Relaxed point defects in Fe2VAl (P-3m1)

Each is one defect in a periodic cell, named by the atoms that it adds and removes. Nearby atoms may have rearranged, and its site needn't be the most stable one. Unless it was free, the lattice is the bulk crystal's, which may come from another functional.

One Fe vacancy (Al42Fe83V42, net moment 1.8 μB), relaxed in r2SCAN:
167
Lattice="-8.0014 -6.9294 0 10.0017 -3.4647 0 -18.0031 -3.4647 19.6455" pbc="T T T"
Fe -3.992 -6.929 0.001
Fe -0.005 -6.922 0.001
Fe 4.005 -6.921 -0.001
Fe -2.004 -3.473 0.001
Fe 2.005 -3.472 -0.001
Fe 5.992 -3.465 -0.001
V -2.007 -8.083 0.886
V 2.001 -8.14 0.857
V -3.997 -4.615 0.886
V 0.002 -4.626 0.886
V 4.001 -4.62 0.884
V 8.049 -4.591 0.857
V 1.952 -1.128 0.857
Fe -0.018 -9.23 1.552
Fe -5.984 -5.764 1.552
Fe -2 -5.774 1.567
Fe 2.001 -5.79 1.557
Fe 6.014 -5.766 1.557
Fe 0.001 -2.33 1.552
Fe 3.987 -2.303 1.557
Al -8.001 -6.929 2.396
Al -4.006 -6.929 2.465
Al 0.002 -6.934 2.465
Al 4.003 -6.929 2.462
Al -1.997 -3.46 2.465
Al 2 -3.467 2.462
Al 5.999 -3.463 2.462
Fe -6.009 -8.082 3.246
Fe 2.002 -8.092 3.246
Fe -1.994 -1.15 3.246
Fe -2.01 -8.079 3.258
Fe -3.991 -4.614 3.258
Fe 0.001 -4.631 3.258
Fe 4.001 -4.62 3.251
V -4.006 -9.236 4.128
V 0.002 -9.241 4.126
V -6.003 -5.775 4.126
V -2 -5.774 4.133
V 2 -5.78 4.128
V -3.995 -2.307 4.128
V 0.001 -2.308 4.126
Fe -2.001 -10.393 4.881
Fe -8.001 -6.929 4.862
Fe -4.004 -6.928 4.884
Fe 0.001 -6.933 4.884
Fe -5.999 -3.464 4.881
Fe -1.998 -3.462 4.884
Fe 2 -3.466 4.881
Al -10 -8.082 5.726
Al -6.004 -8.084 5.726
Al -2.002 -8.085 5.731
Al -8.001 -4.622 5.726
Al -4 -4.618 5.731
Al 0.001 -4.621 5.731
Al 4.001 -4.62 5.73
Fe -8.001 -9.239 6.511
Fe -4.002 -9.239 6.512
Fe -10.001 -5.775 6.511
Fe -6.002 -5.774 6.511
Fe -2 -5.774 6.514
Fe 2.001 -5.776 6.512
Fe -4 -2.308 6.512
V -6.001 -10.394 7.396
V -12.002 -6.929 7.396
V -8.001 -6.929 7.393
V -4.002 -6.929 7.396
V 0 -6.93 7.396
V -6.001 -3.465 7.396
V -2 -3.464 7.396
Fe -14.002 -8.084 8.133
Fe -10.001 -8.084 8.132
Fe -6.002 -8.084 8.132
Fe -2 -8.084 8.134
Fe -8.001 -4.62 8.132
Fe -4.001 -4.619 8.134
Fe 0 -4.62 8.134
Al -12.002 -9.239 9.015
Al -8.001 -9.239 9.014
Al -4.001 -9.239 9.015
Al -10.001 -5.775 9.014
Al -6.001 -5.775 9.014
Al -2 -5.774 9.015
Al -8.001 -2.31 9.015
Fe -10.002 -10.394 9.823
Fe -6.001 -10.394 9.822
Fe -12.002 -6.929 9.822
Fe -8.001 -6.929 9.823
Fe -4.001 -6.929 9.823
Fe -10.002 -3.465 9.823
Fe -6.001 -3.465 9.822
Al -8.001 -11.549 10.631
Al -14.002 -8.084 10.63
Al -10.001 -8.084 10.631
Al -6.001 -8.084 10.631
Al -12.002 -4.62 10.631
Al -8.001 -4.62 10.631
Al -4.001 -4.62 10.631
Fe -16.003 -9.239 11.512
Fe -12.002 -9.239 11.512
Fe -8.001 -9.239 11.513
Fe -14.002 -5.774 11.512
Fe -10.001 -5.775 11.513
Fe -6.002 -5.775 11.513
Fe -2 -5.774 11.513
V -14.003 -10.395 12.249
V -10.002 -10.394 12.25
V -16.003 -6.928 12.249
V -12.001 -6.93 12.249
V -4.001 -6.929 12.25
V -10.002 -3.465 12.25
V -8.001 -6.929 12.253
Fe -12.003 -11.55 13.134
Fe -18.004 -8.083 13.134
Fe -14.002 -8.084 13.132
Fe -10.001 -8.084 13.135
Fe -6.001 -8.084 13.135
Fe -12 -4.62 13.134
Fe -8.002 -4.62 13.135
Al -20.003 -9.239 13.916
Al -16.004 -9.238 13.914
Al -12.002 -9.24 13.914
Al -8.002 -9.236 13.919
Al -14.001 -5.774 13.914
Al -9.999 -5.775 13.919
Al -6.003 -5.776 13.919
Fe -18.003 -10.393 14.765
Fe -14.005 -10.396 14.761
Fe -10.003 -10.394 14.765
Fe -16.004 -6.926 14.761
Fe -11.999 -6.93 14.761
Fe -8.001 -6.929 14.783
Fe -14.001 -3.466 14.765
V -16.003 -11.551 15.52
V -12.007 -11.552 15.517
V -18.003 -8.078 15.517
V -14.002 -8.084 15.512
V -10 -8.084 15.52
V -16.004 -4.618 15.52
V -11.997 -4.623 15.517
Fe -14.008 -12.709 16.399
Fe -20.003 -9.239 16.394
Fe -16.003 -9.228 16.388
Fe -12.011 -9.245 16.388
Fe -18.005 -5.767 16.399
Fe -13.993 -5.779 16.388
Fe -9.994 -5.777 16.399
Al -22.002 -10.396 17.184
Al -18.002 -10.392 17.184
Al -14.006 -10.398 17.181
Al -20.006 -6.93 17.184
Al -16.005 -6.924 17.181
Al -11.997 -6.93 17.181
Al -8.001 -6.929 17.249
Fe -19.99 -11.556 18.088
Fe -16.004 -11.529 18.094
Fe -22.017 -8.093 18.088
Fe -18.004 -8.069 18.088
Fe -14.002 -8.084 18.078
Fe -10.019 -8.095 18.094
Fe -15.985 -4.629 18.094
V -17.955 -12.731 18.788
V -24.052 -9.267 18.788
V -20.003 -9.239 18.762
V -16.005 -9.233 18.76
V -12.006 -9.244 18.76
V -13.996 -5.776 18.76
V -18.004 -5.719 18.788
